Relaxed structures from a DFT study of ZrCl4 adsorbed on bare monoclinic HfO2(-111)

They can include metastable forms and reference structures, such as a clean host or a free molecule. Learned potentials proposed many of the starting structures, and made any amorphous part.

A slab (Cl4Hf36O72Zr), relaxed in r2SCAN+rVV10 with the first 36 atoms held:
113
Lattice="11.8704 0 0 -4.9449 11.0328 0 0 0 30" pbc="T T F"
O 7.925 3.174 5
O 2.319 6.852 5
O -3.286 10.529 5
O 10.59 0.415 5.448
O 4.985 4.093 5.448
O -0.62 7.771 5.448
O 4.385 0.5 5.553
O -1.22 4.177 5.553
O 5.045 7.855 5.553
O 8.164 0.628 5.949
Hf 9.442 2.306 5.904
O 2.559 4.306 5.949
Hf 3.837 5.984 5.904
O -3.046 7.983 5.949
Hf -1.768 9.662 5.904
O 1.771 1.988 6.135
O 8.036 5.665 6.135
O 2.431 9.343 6.135
Hf 3.791 2.556 6.16
Hf -1.815 6.234 6.16
Hf 4.451 9.911 6.16
Hf 6.25 0.095 6.445
Hf 0.579 0.316 6.425
Hf 0.645 3.773 6.445
Hf 6.844 3.994 6.425
Hf 6.91 7.45 6.445
Hf 1.239 7.671 6.425
O 5.826 2.099 6.943
O 0.221 5.776 6.943
O 6.486 9.454 6.943
O -0.571 2.208 7.154
O 5.695 5.886 7.154
O 0.089 9.564 7.154
O 8.513 3.061 7.492
O 2.908 6.738 7.492
O -2.697 10.416 7.492
O 3.745 2.882 8.125
O -1.878 6.572 8.132
O 4.392 10.245 8.135
O 6.639 0.182 8.503
O 1.029 3.852 8.495
O 7.299 7.536 8.501
O 0.227 0.266 8.738
O 6.498 3.936 8.735
O 0.884 7.622 8.731
Hf 5.492 2.012 9.034
Hf -0.127 5.71 9.025
Hf 6.151 9.383 9.058
O 4.208 0.427 9.215
O -1.387 4.106 9.215
O 4.879 7.785 9.208
Hf -0.301 2.248 9.294
Hf 5.988 5.918 9.269
Hf 0.376 9.601 9.277
Hf 8.539 3.538 9.498
O 4.041 5.344 9.539
Hf 2.935 7.215 9.494
Hf -2.683 10.844 9.483
O 9.635 1.678 9.563
O -1.568 9.024 9.562
Hf 2.783 3.775 9.706
Hf 8.391 0.066 9.758
Hf -2.858 7.451 9.77
O 1.791 1.821 10.014
O 8.036 5.516 10.049
O 2.416 9.187 10.051
O 7.234 1.919 10.297
O 1.612 5.586 10.262
O -3.995 9.282 10.308
O 4.534 2.894 10.631
O -1.095 6.573 10.63
O 5.182 10.263 10.65
O -0.243 2.67 11.321
O 5.988 6.35 11.274
O 0.388 10.086 11.284
O 8.863 3.579 11.639
O 3.219 7.188 11.581
O -2.477 10.919 11.647
O 2.436 3.659 11.789
O -3.205 7.378 11.857
O 3.068 11.004 11.859
Hf 1.513 1.744 12.149
Hf 7.629 1.988 12.332
Hf 7.668 5.476 12.345
Hf 2.015 5.648 12.317
Hf 2.049 9.101 12.33
Hf -3.582 9.357 12.498
Hf 4.5 3.22 12.6
O 6.514 3.778 12.619
Hf -1.117 6.893 12.59
O 0.902 7.418 12.638
O 6.335 8.817 12.734
Hf 5.06 10.517 12.678
O 0.104 5.085 12.82
O 0.169 0.221 12.874
O 5.726 1.466 12.854
Hf -1.27 3.537 12.913
Hf 5.063 7.13 12.855
Hf -0.508 10.805 12.905
O 9.568 1.566 13.082
O -1.581 8.878 13.062
O 3.876 5.243 13.205
O 3.29 1.686 13.251
O -2.332 5.381 13.283
O 3.879 8.927 13.265
O 0.542 2.589 13.785
O 6.593 6.29 13.766
O 1.006 9.942 13.775
Zr 0.016 1.187 15.022
Cl -3.238 10.207 15.006
Cl 5.124 10.602 15.393
Cl 10.181 3.153 15.466
Cl 1.113 1.734 17.026

A slab (Cl4Hf36O72Zr), relaxed in r2SCAN+rVV10 with the first 36 atoms held:
113
Lattice="11.8704 0 0 -4.9449 11.0328 0 0 0 30" pbc="T T F"
O 7.925 3.174 5
O 2.319 6.852 5
O -3.286 10.529 5
O 10.59 0.415 5.448
O 4.985 4.093 5.448
O -0.62 7.771 5.448
O 4.385 0.5 5.553
O -1.22 4.177 5.553
O 5.045 7.855 5.553
O 8.164 0.628 5.949
Hf 9.442 2.306 5.904
O 2.559 4.306 5.949
Hf 3.837 5.984 5.904
O -3.046 7.983 5.949
Hf -1.768 9.662 5.904
O 1.771 1.988 6.135
O 8.036 5.665 6.135
O 2.431 9.343 6.135
Hf 3.791 2.556 6.16
Hf -1.815 6.234 6.16
Hf 4.451 9.911 6.16
Hf 6.25 0.095 6.445
Hf 0.579 0.316 6.425
Hf 0.645 3.773 6.445
Hf 6.844 3.994 6.425
Hf 6.91 7.45 6.445
Hf 1.239 7.671 6.425
O 5.826 2.099 6.943
O 0.221 5.776 6.943
O 6.486 9.454 6.943
O -0.571 2.208 7.154
O 5.695 5.886 7.154
O 0.089 9.564 7.154
O 8.513 3.061 7.492
O 2.908 6.738 7.492
O -2.697 10.416 7.492
O 3.737 2.899 8.131
O -1.877 6.566 8.13
O 4.399 10.248 8.128
O 6.633 0.18 8.502
O 1.031 3.856 8.497
O 7.304 7.541 8.5
O 0.223 0.254 8.733
O 6.496 3.941 8.735
O 0.886 7.624 8.729
Hf 5.47 2.032 9.049
Hf -0.111 5.704 9.033
Hf 6.152 9.372 9.045
O 4.217 0.423 9.214
Hf -0.304 2.238 9.246
O -1.388 4.102 9.213
O 4.873 7.783 9.178
Hf 5.992 5.926 9.271
Hf 0.377 9.598 9.288
Hf 8.534 3.53 9.495
Hf 2.929 7.212 9.504
Hf -2.665 10.848 9.478
O 9.637 1.659 9.557
O 4.058 5.361 9.576
O -1.57 9.026 9.553
Hf 8.367 0.067 9.735
Hf 2.789 3.799 9.745
Hf -2.847 7.44 9.763
O 1.767 1.829 9.994
O 2.419 9.191 10.045
O 8.041 5.502 10.053
O 7.22 1.919 10.293
O 1.627 5.608 10.272
O -3.976 9.281 10.314
O -1.096 6.593 10.611
O 5.136 10.194 10.635
O 4.51 2.894 10.652
O -0.28 2.649 11.284
O 6.053 6.479 11.255
O 0.397 10.02 11.319
O 8.875 3.525 11.62
O 3.193 7.251 11.626
O -2.344 10.971 11.629
O 2.415 3.678 11.816
O 3.08 11.027 11.838
O -3.189 7.361 11.857
Hf 1.444 1.697 12.083
Hf 7.582 1.974 12.341
Hf 7.687 5.488 12.349
Hf 2.089 9.086 12.332
O 0.166 0.16 12.387
Hf 2.014 5.659 12.408
Hf -3.561 9.392 12.431
O 6.521 3.786 12.564
O 0.034 5.037 12.593
Hf -1.123 6.849 12.58
Hf 5.125 10.581 12.596
Hf 4.517 3.293 12.669
O 0.888 7.406 12.686
O 5.641 1.453 12.828
Hf -1.248 3.463 12.818
Hf 5.101 7.176 12.849
O 6.4 8.881 12.904
O 4.018 5.302 13.036
Hf -0.5 10.728 12.962
O -1.591 8.85 13.061
O 9.494 1.593 13.238
O -2.33 5.307 13.326
O 3.949 9.022 13.296
O 3.106 1.825 13.378
O 0.499 2.55 13.828
O 6.611 6.289 13.758
O 1.043 9.916 13.798
Cl -2.917 10.719 14.854
Cl 1.747 5.038 15.05
Zr 2.055 2.504 15.075
Cl 4.499 3.206 15.409
Cl 1.358 2.07 17.278

A slab (Cl4Hf36O72Zr), relaxed in r2SCAN+rVV10 with the first 36 atoms held:
113
Lattice="11.8704 0 0 -4.9449 11.0328 0 0 0 30" pbc="T T F"
O 7.925 3.174 5
O 2.319 6.852 5
O -3.286 10.529 5
O 10.59 0.415 5.448
O 4.985 4.093 5.448
O -0.62 7.771 5.448
O 4.385 0.5 5.553
O -1.22 4.177 5.553
O 5.045 7.855 5.553
O 8.164 0.628 5.949
Hf 9.442 2.306 5.904
O 2.559 4.306 5.949
Hf 3.837 5.984 5.904
O -3.046 7.983 5.949
Hf -1.768 9.662 5.904
O 1.771 1.988 6.135
O 8.036 5.665 6.135
O 2.431 9.343 6.135
Hf 3.791 2.556 6.16
Hf -1.815 6.234 6.16
Hf 4.451 9.911 6.16
Hf 6.25 0.095 6.445
Hf 0.579 0.316 6.425
Hf 0.645 3.773 6.445
Hf 6.844 3.994 6.425
Hf 6.91 7.45 6.445
Hf 1.239 7.671 6.425
O 5.826 2.099 6.943
O 0.221 5.776 6.943
O 6.486 9.454 6.943
O -0.571 2.208 7.154
O 5.695 5.886 7.154
O 0.089 9.564 7.154
O 8.513 3.061 7.492
O 2.908 6.738 7.492
O -2.697 10.416 7.492
O 3.744 2.881 8.126
O -1.879 6.571 8.133
O 4.391 10.244 8.135
O 6.639 0.182 8.503
O 1.028 3.851 8.495
O 7.298 7.536 8.501
O 0.227 0.266 8.738
O 6.497 3.935 8.735
O 0.884 7.621 8.731
Hf 5.492 2.012 9.034
Hf -0.127 5.709 9.025
Hf 6.151 9.382 9.058
O 4.208 0.427 9.216
O -1.388 4.106 9.216
O 4.879 7.784 9.209
Hf -0.301 2.247 9.294
Hf 5.988 5.917 9.269
Hf 0.375 9.6 9.277
Hf 8.539 3.538 9.498
O 4.04 5.343 9.539
Hf 2.934 7.214 9.494
Hf -2.683 10.843 9.482
O 9.634 1.677 9.562
O -1.569 9.024 9.562
Hf 2.782 3.775 9.706
Hf 8.391 0.065 9.758
Hf -2.858 7.45 9.771
O 1.79 1.82 10.015
O 8.035 5.516 10.049
O 2.415 9.186 10.051
O 7.233 1.918 10.296
O 1.611 5.585 10.262
O -3.996 9.281 10.309
O 4.533 2.894 10.631
O -1.095 6.572 10.631
O 5.181 10.261 10.65
O -0.245 2.669 11.322
O 5.987 6.349 11.275
O 0.387 10.084 11.284
O 8.862 3.578 11.639
O 3.218 7.187 11.581
O -2.476 10.918 11.647
O 2.435 3.658 11.79
O -3.206 7.376 11.857
O 3.067 11.003 11.858
Hf 1.512 1.742 12.15
Hf 7.628 1.986 12.331
Hf 7.666 5.475 12.345
Hf 2.014 5.646 12.318
Hf 2.049 9.1 12.33
Hf -3.584 9.356 12.496
Hf 4.499 3.219 12.601
O 6.513 3.776 12.62
Hf -1.118 6.892 12.591
O 0.902 7.417 12.639
O 6.335 8.816 12.736
Hf 5.061 10.517 12.678
O 0.103 5.084 12.822
O 0.168 0.218 12.868
O 5.725 1.464 12.853
Hf -1.272 3.535 12.913
Hf 5.062 7.129 12.855
Hf -0.508 10.803 12.906
O 9.566 1.565 13.083
O -1.583 8.877 13.063
O 3.875 5.242 13.206
O 3.289 1.685 13.252
O -2.333 5.379 13.283
O 3.879 8.927 13.266
O 0.54 2.585 13.787
O 6.592 6.289 13.766
O 1.006 9.941 13.776
Zr 0.017 1.187 15.029
Cl -3.233 10.217 15.006
Cl 5.125 10.602 15.393
Cl 10.18 3.15 15.469
Cl 1.099 1.731 17.041
